Relaxed structures from a DFT study of the C11b MoSi2(110) / 2.8 N atoms per nm² / C11b MoSi2(110) junction

They can include metastable forms and reference structures, such as a clean host or a free molecule. Learned potentials proposed many of the starting structures, and made any amorphous part.

The stack (Mo40N2Si80), relaxed in r2SCAN under constraints:
122
Lattice="9.0348 0 0 4.4961 7.8366 0 0 0 34" pbc="T T F"
Si 1.114 0.645 6.5
Si 5.632 0.645 6.5
Mo 3.383 1.959 6.5
Mo 7.9 1.959 6.5
Si 5.651 3.273 6.5
Si 10.169 3.273 6.5
Si 3.362 4.564 6.5
Si 7.88 4.564 6.5
Mo 5.631 5.877 6.5
Mo 10.148 5.877 6.5
Si 7.899 7.191 6.5
Si 12.417 7.191 6.5
Mo 0 0 8.764
Mo 4.517 0 8.764
Si 2.268 1.314 8.764
Si 6.786 1.314 8.764
Si 4.497 2.604 8.764
Si 9.014 2.604 8.764
Mo 2.248 3.918 8.764
Mo 6.765 3.918 8.764
Si 4.517 5.232 8.764
Si 9.034 5.232 8.764
Si 6.745 6.523 8.764
Si 11.262 6.523 8.764
Si 1.111 0.64 11.018
Si 5.633 0.646 11.038
Mo 3.386 1.957 11.023
Mo 7.901 1.955 11.028
Si 5.655 3.273 11.03
Si 10.17 3.278 11.01
Si 3.37 4.57 11.015
Si 7.879 4.566 11.028
Mo 5.627 5.884 11.03
Mo 10.147 5.878 11.027
Si 7.899 7.188 11.034
Si 12.409 7.191 11.027
Si 2.276 1.326 13.244
Si 9.044 2.616 13.232
Si 6.782 1.321 13.331
Si 4.504 2.601 13.285
Mo 2.269 3.925 13.262
Mo 6.759 3.928 13.287
Si 4.514 5.217 13.299
Si 9.03 5.237 13.299
Si 6.734 6.511 13.307
Si 11.247 6.522 13.304
Mo 9.007 7.826 13.314
Mo 13.516 7.822 13.318
Si 1.187 0.619 15.424
Mo 7.993 2.13 15.441
Mo 3.395 1.913 15.532
Si 10.184 3.34 15.456
Si 5.563 0.557 15.615
Si 5.665 3.194 15.563
Si 3.352 4.465 15.606
Si 7.85 4.577 15.588
Mo 5.586 5.842 15.596
Mo 10.107 5.822 15.597
Si 12.371 6.973 15.557
Si 7.851 7.125 15.622
N 7.224 0.546 16.472
N 9.585 1.228 16.998
Si 4.42 2.486 17.848
Si 2.211 1.217 17.855
Si 8.934 2.638 17.913
Mo 6.685 3.769 17.874
Mo 11.198 3.789 17.873
Si 4.421 5.034 17.882
Si 8.919 5.146 17.864
Si 6.606 6.417 17.906
Mo 8.875 7.698 17.938
Si 6.587 1.156 18.046
Si 11.121 6.271 18.014
Mo 13.312 7.481 18.029
Si 0.993 0.453 20.139
Si 5.498 0.448 20.226
Mo 3.264 1.785 20.156
Mo 7.79 1.788 20.152
Si 5.537 3.1 20.162
Si 10.059 3.088 20.166
Si 3.241 4.374 20.171
Si 7.757 4.394 20.171
Mo 5.512 5.683 20.183
Mo 10.002 5.686 20.207
Si 7.767 7.01 20.185
Si 12.262 6.995 20.238
Si 2.143 1.129 22.432
Si 4.373 2.423 22.436
Si 8.898 2.419 22.442
Mo 6.644 3.727 22.439
Mo 11.16 3.732 22.442
Si 4.393 5.044 22.442
Si 6.617 6.338 22.44
Mo 8.885 7.654 22.446
Mo 13.405 7.656 22.442
Si 6.664 1.135 22.452
Si 8.902 5.04 22.455
Si 11.136 6.333 22.46
Si 0.99 0.46 24.706
Si 5.508 0.46 24.706
Mo 3.259 1.774 24.706
Mo 7.776 1.774 24.706
Si 5.527 3.088 24.706
Si 10.045 3.088 24.706
Si 3.238 4.378 24.706
Si 7.756 4.378 24.706
Mo 5.507 5.692 24.706
Mo 10.024 5.692 24.706
Si 7.775 7.006 24.706
Si 12.293 7.006 24.706
Si 2.145 1.129 26.97
Si 6.662 1.129 26.97
Si 4.373 2.419 26.97
Si 8.891 2.419 26.97
Mo 6.642 3.733 26.97
Mo 11.159 3.733 26.97
Si 4.393 5.047 26.97
Si 8.91 5.047 26.97
Si 6.621 6.338 26.97
Si 11.139 6.338 26.97
Mo 8.89 7.651 26.97
Mo 13.407 7.651 26.97

The stack (Mo40N2Si80), relaxed in r2SCAN under constraints:
122
Lattice="9.0348 0 0 4.4961 7.8366 0 0 0 34" pbc="T T F"
Si 1.114 0.645 6.5
Si 5.632 0.645 6.5
Mo 3.383 1.959 6.5
Mo 7.9 1.959 6.5
Si 5.651 3.273 6.5
Si 10.169 3.273 6.5
Si 3.362 4.564 6.5
Si 7.88 4.564 6.5
Mo 5.631 5.877 6.5
Mo 10.148 5.877 6.5
Si 7.899 7.191 6.5
Si 12.417 7.191 6.5
Mo 0 0 8.764
Mo 4.517 0 8.764
Si 2.268 1.314 8.764
Si 6.786 1.314 8.764
Si 4.497 2.604 8.764
Si 9.014 2.604 8.764
Mo 2.248 3.918 8.764
Mo 6.765 3.918 8.764
Si 4.517 5.232 8.764
Si 9.034 5.232 8.764
Si 6.745 6.523 8.764
Si 11.262 6.523 8.764
Si 1.125 0.649 10.994
Si 5.622 0.644 11.023
Mo 3.393 1.963 11.03
Mo 7.897 1.964 11.015
Si 5.652 3.277 11.044
Si 10.175 3.281 11.023
Si 3.373 4.562 11.043
Si 7.876 4.565 11.044
Mo 5.633 5.874 11.035
Mo 10.139 5.87 11.03
Si 7.896 7.181 11.043
Si 12.409 7.184 10.994
Mo 9.033 0.003 13.202
Si 2.302 1.316 13.225
Si 6.739 1.296 13.233
Si 9.054 2.637 13.233
Si 11.244 6.495 13.225
Mo 2.264 3.918 13.327
Mo 6.748 3.949 13.337
Si 4.517 5.239 13.344
Si 6.739 6.526 13.344
Mo 9.006 7.823 13.327
Si 4.498 2.61 13.353
Si 9.028 5.234 13.353
Si 1.184 0.745 15.335
Mo 7.883 1.989 15.294
Si 12.296 7.181 15.335
Si 5.642 0.651 15.626
Si 5.642 3.252 15.627
Si 10.159 3.267 15.626
Si 7.902 4.561 15.627
Mo 3.36 1.898 15.657
Si 3.386 4.524 15.69
Mo 5.67 5.81 15.722
Mo 10.213 5.867 15.657
Si 7.922 7.151 15.69
N 4.55 7.744 16.344
N 7.837 2.069 17.304
Si 2.341 1.172 18.035
Si 4.556 2.516 17.984
Mo 2.25 3.795 18.002
Mo 6.781 3.892 17.978
Si 4.557 5.098 18.038
Si 9.082 5.137 17.984
Si 6.841 6.421 18.038
Si 11.35 6.389 18.035
Mo 9.119 7.773 18.002
Si 6.839 1.057 18.298
Si 9.211 2.431 18.298
Mo 4.612 7.637 18.362
Mo 3.462 1.841 20.335
Si 5.728 3.138 20.318
Si 3.441 4.431 20.313
Si 7.958 4.43 20.318
Mo 5.727 5.712 20.339
Mo 10.212 5.75 20.335
Si 7.975 7.057 20.313
Si 1.233 0.526 20.424
Si 5.675 0.521 20.42
Si 10.256 3.173 20.42
Si 12.461 7.029 20.424
Mo 7.974 1.831 20.451
Si 2.351 1.186 22.636
Si 4.575 2.485 22.617
Mo 2.33 3.796 22.63
Mo 6.839 3.791 22.63
Si 4.594 5.101 22.615
Si 9.099 5.105 22.617
Si 6.821 6.39 22.615
Si 11.332 6.388 22.636
Mo 4.573 7.705 22.648
Mo 9.08 7.705 22.63
Si 6.851 1.183 22.661
Si 9.096 2.483 22.661
Si 1.189 0.517 24.895
Si 5.706 0.517 24.895
Mo 3.458 1.83 24.895
Mo 7.975 1.83 24.895
Si 5.726 3.144 24.895
Si 10.243 3.144 24.895
Si 3.437 4.435 24.895
Si 7.954 4.435 24.895
Mo 5.706 5.749 24.895
Mo 10.223 5.749 24.895
Si 7.974 7.062 24.895
Si 12.491 7.062 24.895
Si 2.343 1.185 27.159
Si 6.861 1.185 27.159
Si 4.572 2.476 27.159
Si 9.089 2.476 27.159
Mo 2.323 3.789 27.159
Mo 6.84 3.789 27.159
Si 4.591 5.103 27.159
Si 9.109 5.103 27.159
Si 6.82 6.394 27.159
Si 11.337 6.394 27.159
Mo 4.571 7.708 27.159
Mo 9.088 7.708 27.159

The stack (Mo40N2Si80), relaxed in r2SCAN under constraints:
122
Lattice="9.0348 0 0 4.4961 7.8366 0 0 0 34" pbc="T T F"
Si 1.114 0.645 6.5
Si 5.632 0.645 6.5
Mo 3.383 1.959 6.5
Mo 7.9 1.959 6.5
Si 5.651 3.273 6.5
Si 10.169 3.273 6.5
Si 3.362 4.564 6.5
Si 7.88 4.564 6.5
Mo 5.631 5.877 6.5
Mo 10.148 5.877 6.5
Si 7.899 7.191 6.5
Si 12.417 7.191 6.5
Mo 0 0 8.764
Mo 4.517 0 8.764
Si 2.268 1.314 8.764
Si 6.786 1.314 8.764
Si 4.497 2.604 8.764
Si 9.014 2.604 8.764
Mo 2.248 3.918 8.764
Mo 6.765 3.918 8.764
Si 4.517 5.232 8.764
Si 9.034 5.232 8.764
Si 6.745 6.523 8.764
Si 11.262 6.523 8.764
Si 1.111 0.641 11.027
Si 5.633 0.645 11.034
Mo 3.381 1.952 11.017
Mo 7.901 1.958 11.025
Si 5.655 3.276 11.022
Si 10.161 3.271 11.021
Si 3.361 4.567 11.023
Si 7.886 4.569 11.024
Mo 5.634 5.878 11.029
Mo 10.147 5.883 11.026
Si 7.901 7.19 11.03
Si 12.416 7.188 11.032
Si 4.481 2.603 13.249
Mo 4.536 0.007 13.317
Si 2.241 1.298 13.262
Si 6.8 1.325 13.29
Si 9.009 2.603 13.305
Mo 6.786 3.933 13.288
Mo 11.266 3.927 13.257
Si 4.517 5.223 13.288
Si 9.039 5.242 13.308
Si 6.757 6.526 13.309
Si 11.264 6.523 13.306
Mo 4.49 7.82 13.303
Mo 3.253 2.008 15.415
Si 5.617 3.249 15.382
Si 5.772 0.601 15.543
Si 3.275 4.566 15.491
Mo 5.663 5.884 15.548
Si 1.153 0.623 15.571
Mo 7.912 1.953 15.591
Si 10.163 3.251 15.581
Si 7.955 4.55 15.629
Mo 10.17 5.892 15.592
Si 7.886 7.17 15.598
Si 12.469 7.169 15.614
N 4.793 1.494 16.694
N 5.425 4.116 16.92
Si 2.359 1.233 17.845
Si 9.187 2.528 17.895
Mo 2.363 3.851 17.874
Si 9.165 5.154 17.929
Si 4.487 5.255 17.938
Si 6.905 6.459 17.913
Si 11.344 6.474 17.874
Mo 4.623 7.746 17.884
Si 7.018 1.23 17.997
Si 4.683 2.641 17.988
Mo 9.122 7.671 18.003
Mo 7.081 3.784 18.056
Si 1.272 0.555 20.174
Si 5.785 0.576 20.191
Mo 3.532 1.874 20.167
Mo 8.079 1.868 20.222
Si 5.821 3.178 20.203
Si 10.335 3.19 20.17
Si 3.504 4.47 20.185
Si 8.06 4.494 20.227
Mo 5.761 5.785 20.166
Mo 10.317 5.803 20.197
Si 8.04 7.094 20.194
Si 12.566 7.111 20.183
Si 2.423 1.228 22.445
Si 4.653 2.519 22.448
Si 4.67 5.145 22.446
Si 6.944 1.229 22.454
Si 9.181 2.523 22.457
Mo 2.406 3.833 22.457
Mo 6.923 3.841 22.462
Si 9.194 5.152 22.454
Si 6.899 6.44 22.454
Si 11.422 6.442 22.451
Mo 4.658 7.747 22.453
Mo 9.166 7.756 22.453
Si 1.272 0.562 24.715
Si 5.789 0.562 24.715
Mo 3.54 1.876 24.715
Mo 8.058 1.876 24.715
Si 5.809 3.19 24.715
Si 10.326 3.19 24.715
Si 3.52 4.481 24.715
Si 8.037 4.481 24.715
Mo 5.788 5.795 24.715
Mo 10.306 5.795 24.715
Si 8.057 7.108 24.715
Si 12.574 7.108 24.715
Si 2.426 1.231 26.979
Si 6.943 1.231 26.979
Si 4.654 2.522 26.979
Si 9.172 2.522 26.979
Mo 2.406 3.835 26.979
Mo 6.923 3.835 26.979
Si 4.674 5.149 26.979
Si 9.191 5.149 26.979
Si 6.903 6.44 26.979
Si 11.42 6.44 26.979
Mo 4.654 7.754 26.979
Mo 9.171 7.754 26.979

The stack (Mo40N2Si80), relaxed in r2SCAN under constraints:
122
Lattice="9.0348 0 0 4.4961 7.8366 0 0 0 34" pbc="T T F"
Si 1.114 0.645 6.5
Si 5.632 0.645 6.5
Mo 3.383 1.959 6.5
Mo 7.9 1.959 6.5
Si 5.651 3.273 6.5
Si 10.169 3.273 6.5
Si 3.362 4.564 6.5
Si 7.88 4.564 6.5
Mo 5.631 5.877 6.5
Mo 10.148 5.877 6.5
Si 7.899 7.191 6.5
Si 12.417 7.191 6.5
Mo 0 0 8.764
Mo 4.517 0 8.764
Si 2.268 1.314 8.764
Si 6.786 1.314 8.764
Si 4.497 2.604 8.764
Si 9.014 2.604 8.764
Mo 2.248 3.918 8.764
Mo 6.765 3.918 8.764
Si 4.517 5.232 8.764
Si 9.034 5.232 8.764
Si 6.745 6.523 8.764
Si 11.262 6.523 8.764
Si 1.115 0.643 11.039
Si 5.627 0.64 11.031
Mo 3.376 1.956 11.033
Mo 7.903 1.951 11.025
Si 5.625 3.259 10.988
Si 10.173 3.272 11.033
Si 3.366 4.57 11.031
Si 7.906 4.579 10.989
Mo 5.627 5.886 11.028
Mo 10.156 5.882 11.034
Si 7.895 7.193 11.044
Si 12.417 7.193 11.037
Mo 6.767 3.912 13.109
Si 2.274 1.311 13.323
Si 6.751 1.285 13.269
Si 4.516 2.616 13.286
Si 9.039 2.613 13.275
Mo 2.269 3.93 13.316
Si 4.503 5.233 13.308
Si 9.015 5.219 13.302
Si 6.753 6.529 13.317
Si 11.254 6.518 13.315
Mo 4.501 7.833 13.333
Mo 9 7.829 13.334
N 6.775 3.896 15.112
Mo 7.894 1.852 15.478
Si 10.246 3.261 15.505
Si 1.099 0.655 15.64
Si 5.633 0.657 15.61
Mo 3.408 1.979 15.646
Si 3.354 4.589 15.629
Si 7.882 7.221 15.617
Si 12.405 7.187 15.618
Mo 5.618 5.889 15.671
Mo 10.098 5.859 15.663
Si 5.496 3.21 16.045
Si 8.022 4.671 16.034
N 8.132 3.223 17.006
Mo 9 0.044 17.929
Si 2.262 1.345 17.915
Si 6.718 1.37 17.939
Si 11.249 6.579 17.945
Mo 4.489 0.069 17.972
Mo 11.249 3.971 17.987
Si 4.459 5.277 17.984
Si 6.717 6.591 17.974
Si 4.426 2.657 18.128
Si 9.053 5.409 18.146
Si 9.172 2.574 18.187
Mo 6.601 4.021 18.195
Si 1.078 0.698 20.272
Si 5.598 0.718 20.273
Mo 3.324 2.015 20.289
Mo 7.871 2.021 20.274
Si 5.588 3.336 20.344
Si 10.146 3.365 20.327
Si 3.327 4.637 20.278
Si 7.86 4.634 20.326
Mo 5.596 5.967 20.28
Mo 10.139 5.963 20.301
Si 7.863 7.264 20.273
Si 12.387 7.264 20.259
Mo 4.483 0.07 22.547
Si 6.709 6.594 22.547
Mo 9 0.073 22.55
Si 2.228 1.377 22.563
Si 6.749 1.379 22.564
Si 4.455 2.669 22.561
Si 8.979 2.67 22.555
Mo 6.732 3.983 22.555
Mo 11.253 3.991 22.556
Si 4.485 5.304 22.55
Si 9.003 5.308 22.565
Si 11.239 6.599 22.563
Si 1.08 0.715 24.818
Si 5.598 0.715 24.818
Mo 3.349 2.028 24.818
Mo 7.866 2.028 24.818
Si 5.617 3.342 24.818
Si 10.135 3.342 24.818
Si 3.328 4.633 24.818
Si 7.846 4.633 24.818
Mo 5.597 5.947 24.818
Mo 10.114 5.947 24.818
Si 7.865 7.261 24.818
Si 12.383 7.261 24.818
Mo 4.483 0.069 27.082
Mo 9.001 0.069 27.082
Si 2.235 1.383 27.082
Si 6.752 1.383 27.082
Si 4.463 2.674 27.082
Si 8.98 2.674 27.082
Mo 6.731 3.988 27.082
Mo 11.249 3.988 27.082
Si 4.483 5.301 27.082
Si 9 5.301 27.082
Si 6.711 6.592 27.082
Si 11.228 6.592 27.082

The stack (Mo40N2Si80), relaxed in r2SCAN under constraints:
122
Lattice="9.0348 0 0 4.4961 7.8366 0 0 0 34" pbc="T T F"
Si 1.114 0.645 6.5
Si 5.632 0.645 6.5
Mo 3.383 1.959 6.5
Mo 7.9 1.959 6.5
Si 5.651 3.273 6.5
Si 10.169 3.273 6.5
Si 3.362 4.564 6.5
Si 7.88 4.564 6.5
Mo 5.631 5.877 6.5
Mo 10.148 5.877 6.5
Si 7.899 7.191 6.5
Si 12.417 7.191 6.5
Mo 0 0 8.764
Mo 4.517 0 8.764
Si 2.268 1.314 8.764
Si 6.786 1.314 8.764
Si 4.497 2.604 8.764
Si 9.014 2.604 8.764
Mo 2.248 3.918 8.764
Mo 6.765 3.918 8.764
Si 4.517 5.232 8.764
Si 9.034 5.232 8.764
Si 6.745 6.523 8.764
Si 11.262 6.523 8.764
Si 1.113 0.645 11.036
Si 5.637 0.65 11.024
Mo 3.386 1.961 11.02
Mo 7.9 1.959 11.021
Si 5.653 3.272 11.031
Si 10.164 3.273 11.027
Si 3.367 4.568 11.024
Si 7.878 4.564 11.036
Mo 5.631 5.877 11.021
Mo 10.151 5.88 11.02
Si 7.894 7.191 11.027
Si 12.418 7.191 11.031
Mo 4.52 0.001 13.267
Mo 9.04 0.013 13.3
Si 2.268 1.327 13.28
Si 6.767 1.306 13.293
Si 4.495 2.605 13.292
Si 9.018 2.598 13.294
Mo 2.251 3.919 13.267
Mo 6.77 3.931 13.3
Si 4.498 5.224 13.293
Si 9.034 5.245 13.28
Si 6.748 6.516 13.294
Si 11.261 6.523 13.292
Si 1.232 0.585 15.525
Mo 7.778 1.992 15.469
Si 10.236 3.319 15.512
Si 7.997 4.503 15.525
Mo 5.508 5.91 15.469
Si 7.967 7.237 15.512
Si 5.666 0.612 15.593
Mo 3.378 1.926 15.584
Si 5.6 3.222 15.599
Si 3.396 4.53 15.593
Mo 10.143 5.844 15.584
Si 12.366 7.14 15.599
N 9.241 1.3 16.745
N 6.972 5.218 16.745
Si 6.827 1.103 17.891
Si 4.596 2.459 17.896
Mo 2.328 3.739 17.906
Si 4.558 5.021 17.891
Si 11.362 6.377 17.896
Mo 9.093 7.657 17.906
Si 2.453 1.158 17.978
Si 9.132 2.544 17.964
Mo 6.844 3.604 18.021
Si 9.218 5.076 17.978
Si 6.862 6.463 17.964
Mo 4.574 7.522 18.021
Si 1.221 0.459 20.195
Si 5.743 0.452 20.198
Mo 3.496 1.769 20.222
Mo 8.025 1.765 20.189
Si 5.746 3.069 20.197
Si 10.291 3.074 20.21
Si 3.473 4.37 20.198
Si 7.987 4.378 20.195
Mo 5.755 5.683 20.189
Mo 10.262 5.687 20.222
Si 8.022 6.992 20.21
Si 12.512 6.987 20.196
Si 2.377 1.117 22.463
Si 6.897 1.123 22.459
Si 4.615 2.414 22.466
Si 9.125 2.41 22.454
Mo 2.363 3.727 22.47
Mo 6.876 3.726 22.468
Si 4.628 5.041 22.459
Si 9.143 5.035 22.463
Si 6.855 6.329 22.454
Si 11.38 6.332 22.466
Mo 4.607 7.644 22.468
Mo 9.128 7.646 22.47
Si 1.226 0.452 24.726
Si 5.743 0.452 24.726
Mo 3.494 1.766 24.726
Mo 8.012 1.766 24.726
Si 5.763 3.08 24.726
Si 10.28 3.08 24.726
Si 3.474 4.37 24.726
Si 7.991 4.37 24.726
Mo 5.742 5.684 24.726
Mo 10.26 5.684 24.726
Si 8.011 6.998 24.726
Si 12.528 6.998 24.726
Si 2.38 1.12 26.99
Si 6.897 1.12 26.99
Si 4.609 2.411 26.99
Si 9.126 2.411 26.99
Mo 2.36 3.725 26.99
Mo 6.877 3.725 26.99
Si 4.628 5.039 26.99
Si 9.145 5.039 26.99
Si 6.857 6.329 26.99
Si 11.374 6.329 26.99
Mo 4.608 7.643 26.99
Mo 9.125 7.643 26.99

The stack (Mo39N2Si78), relaxed in r2SCAN under constraints:
119
Lattice="9.0348 0 0 4.4961 7.8366 0 0 0 34" pbc="T T F"
Si 1.114 0.645 6.5
Si 5.632 0.645 6.5
Mo 3.383 1.959 6.5
Mo 7.9 1.959 6.5
Si 5.651 3.273 6.5
Si 10.169 3.273 6.5
Si 3.362 4.564 6.5
Si 7.88 4.564 6.5
Mo 5.631 5.877 6.5
Mo 10.148 5.877 6.5
Si 7.899 7.191 6.5
Si 12.417 7.191 6.5
Mo 0 0 8.764
Mo 4.517 0 8.764
Si 2.268 1.314 8.764
Si 6.786 1.314 8.764
Si 4.497 2.604 8.764
Si 9.014 2.604 8.764
Mo 2.248 3.918 8.764
Mo 6.765 3.918 8.764
Si 4.517 5.232 8.764
Si 9.034 5.232 8.764
Si 6.745 6.523 8.764
Si 11.262 6.523 8.764
Si 1.111 0.646 11.032
Si 5.637 0.649 11.038
Mo 3.385 1.961 11.011
Mo 7.9 1.961 11.023
Si 5.651 3.272 11.034
Si 10.163 3.273 11.027
Si 3.366 4.567 11.037
Si 7.882 4.566 11.035
Mo 5.632 5.878 11.019
Mo 10.147 5.878 11.013
Si 7.898 7.189 11.035
Si 12.411 7.192 11.021
Mo 4.515 0.007 13.273
Si 2.279 1.327 13.256
Si 6.773 1.305 13.336
Si 4.506 2.603 13.289
Si 9.03 2.613 13.309
Mo 2.254 3.915 13.265
Mo 6.763 3.922 13.297
Si 4.504 5.237 13.305
Si 9.035 5.227 13.304
Si 6.741 6.524 13.301
Si 11.254 6.521 13.273
Mo 13.525 7.828 13.285
Si 1.175 0.713 15.396
Mo 3.383 1.955 15.504
Mo 7.9 1.979 15.523
Si 5.629 3.27 15.548
Si 3.344 4.56 15.547
Mo 10.118 5.864 15.459
Si 7.889 7.187 15.55
Si 7.891 4.584 15.552
Mo 5.621 5.906 15.586
Si 12.267 7.207 15.588
Si 5.652 0.641 15.68
Si 10.142 3.3 15.66
N 4.084 6.975 17.144
Si 9.055 0.772 17.743
Si 2.333 1.382 17.778
N 7.87 2.077 17.762
Si 4.603 2.508 17.784
Mo 6.861 3.767 17.791
Mo 2.387 3.855 17.796
Si 9.214 5.165 17.783
Si 6.926 6.341 17.824
Mo 8.901 7.773 17.787
Si 4.386 5.358 17.875
Si 5.709 0.556 19.87
Si 10.184 3.202 19.922
Mo 7.94 1.864 20.003
Si 5.659 3.185 20.028
Si 3.379 4.516 20.016
Si 7.961 4.498 20.021
Si 7.953 7.12 20.05
Si 1.163 0.541 20.069
Mo 3.398 1.876 20.06
Mo 5.688 5.784 20.058
Mo 10.188 5.804 20.096
Si 12.443 7.093 20.124
Si 6.814 1.226 22.239
Si 2.307 1.244 22.286
Si 4.541 2.519 22.274
Si 9.067 2.531 22.256
Mo 2.29 3.835 22.305
Mo 6.811 3.831 22.274
Si 4.551 5.144 22.288
Si 9.086 5.151 22.259
Si 6.802 6.449 22.302
Si 11.299 6.452 22.302
Mo 4.538 7.761 22.3
Mo 9.058 7.767 22.309
Si 1.159 0.567 24.548
Si 5.677 0.567 24.548
Mo 3.428 1.881 24.548
Mo 7.945 1.881 24.548
Si 5.696 3.195 24.548
Si 10.214 3.195 24.548
Si 3.407 4.486 24.548
Si 7.925 4.486 24.548
Mo 5.676 5.799 24.548
Mo 10.193 5.799 24.548
Si 7.944 7.113 24.548
Si 12.462 7.113 24.548
Si 2.313 1.236 26.812
Si 6.831 1.236 26.812
Si 4.542 2.526 26.812
Si 9.059 2.526 26.812
Mo 2.293 3.84 26.812
Mo 6.81 3.84 26.812
Si 4.562 5.154 26.812
Si 9.079 5.154 26.812
Si 6.79 6.445 26.812
Si 11.307 6.445 26.812
Mo 4.541 7.758 26.812
Mo 9.059 7.758 26.812

The stack (Mo40N2Si80), relaxed in r2SCAN under constraints:
122
Lattice="9.0348 0 0 4.4961 7.8366 0 0 0 34" pbc="T T F"
Si 1.114 0.645 6.5
Si 5.632 0.645 6.5
Mo 3.383 1.959 6.5
Mo 7.9 1.959 6.5
Si 5.651 3.273 6.5
Si 10.169 3.273 6.5
Si 3.362 4.564 6.5
Si 7.88 4.564 6.5
Mo 5.631 5.877 6.5
Mo 10.148 5.877 6.5
Si 7.899 7.191 6.5
Si 12.417 7.191 6.5
Mo 0 0 8.764
Mo 4.517 0 8.764
Si 2.268 1.314 8.764
Si 6.786 1.314 8.764
Si 4.497 2.604 8.764
Si 9.014 2.604 8.764
Mo 2.248 3.918 8.764
Mo 6.765 3.918 8.764
Si 4.517 5.232 8.764
Si 9.034 5.232 8.764
Si 6.745 6.523 8.764
Si 11.262 6.523 8.764
Si 1.114 0.641 11.032
Si 5.625 0.636 11.015
Mo 3.38 1.954 11.038
Mo 7.902 1.963 11.02
Si 5.653 3.279 11.021
Si 10.175 3.281 11.029
Si 3.359 4.564 11.034
Si 7.888 4.57 11.012
Mo 5.634 5.872 11.028
Mo 10.147 5.88 11.032
Si 7.893 7.185 11.017
Si 12.421 7.187 11.025
Si 6.788 1.295 13.206
Si 2.254 1.307 13.325
Si 4.468 2.602 13.253
Si 9.045 2.617 13.265
Mo 6.766 3.94 13.28
Mo 11.274 3.939 13.322
Si 4.512 5.247 13.3
Si 9.037 5.23 13.328
Si 6.742 6.528 13.321
Si 11.271 6.499 13.308
Mo 4.503 7.814 13.285
Mo 9.011 7.816 13.299
Si 5.814 0.448 15.339
Mo 7.897 1.936 15.344
Si 5.508 3.463 15.327
Mo 3.355 1.964 15.503
Si 1.115 0.712 15.618
Si 10.144 3.205 15.639
Si 7.933 4.528 15.632
Si 12.463 7.201 15.633
Si 3.334 4.568 15.682
Mo 5.651 5.878 15.659
Mo 10.156 5.879 15.672
Si 7.886 7.223 15.661
N 5.649 1.958 16.128
N 7.942 1.973 17.465
Si 10.201 4.545 17.932
Mo 3.401 5.89 17.934
Mo 7.931 5.889 17.921
Si 5.718 7.2 17.911
Si 3.446 0.727 17.954
Si 3.44 3.219 17.975
Si 5.624 4.567 17.96
Si 10.154 7.24 17.961
Mo 1.201 1.968 18.09
Mo 5.694 1.996 18.249
Si 8.083 0.468 18.266
Si 7.776 3.483 18.254
Si 4.545 1.315 20.328
Si 9.122 1.33 20.339
Si 2.302 2.624 20.268
Mo 4.549 3.954 20.308
Mo 9.076 3.952 20.294
Si 11.345 5.24 20.271
Si 6.815 5.269 20.285
Si 4.54 6.521 20.293
Si 9.05 6.538 20.264
Mo 6.813 7.829 20.271
Mo 11.321 7.828 20.312
Si 6.803 2.636 20.387
Si 3.415 0.651 22.563
Si 7.938 0.653 22.572
Mo 1.176 1.977 22.555
Mo 5.689 1.969 22.573
Si 3.442 3.291 22.561
Si 7.966 3.295 22.577
Si 5.666 4.582 22.568
Si 10.193 4.584 22.576
Mo 3.418 5.896 22.565
Mo 7.94 5.888 22.561
Si 5.694 7.205 22.558
Si 10.199 7.198 22.581
Mo 2.308 0.013 24.829
Mo 6.826 0.013 24.829
Si 4.577 1.327 24.829
Si 9.094 1.327 24.829
Si 2.288 2.618 24.829
Si 6.805 2.618 24.829
Mo 4.556 3.932 24.829
Mo 9.074 3.932 24.829
Si 6.825 5.245 24.829
Si 11.342 5.245 24.829
Si 4.536 6.536 24.829
Si 9.053 6.536 24.829
Si 3.422 0.659 27.093
Si 7.94 0.659 27.093
Mo 1.173 1.972 27.093
Mo 5.691 1.972 27.093
Si 3.442 3.286 27.093
Si 7.959 3.286 27.093
Si 5.67 4.577 27.093
Si 10.188 4.577 27.093
Mo 3.422 5.891 27.093
Mo 7.939 5.891 27.093
Si 5.69 7.204 27.093
Si 10.207 7.204 27.093
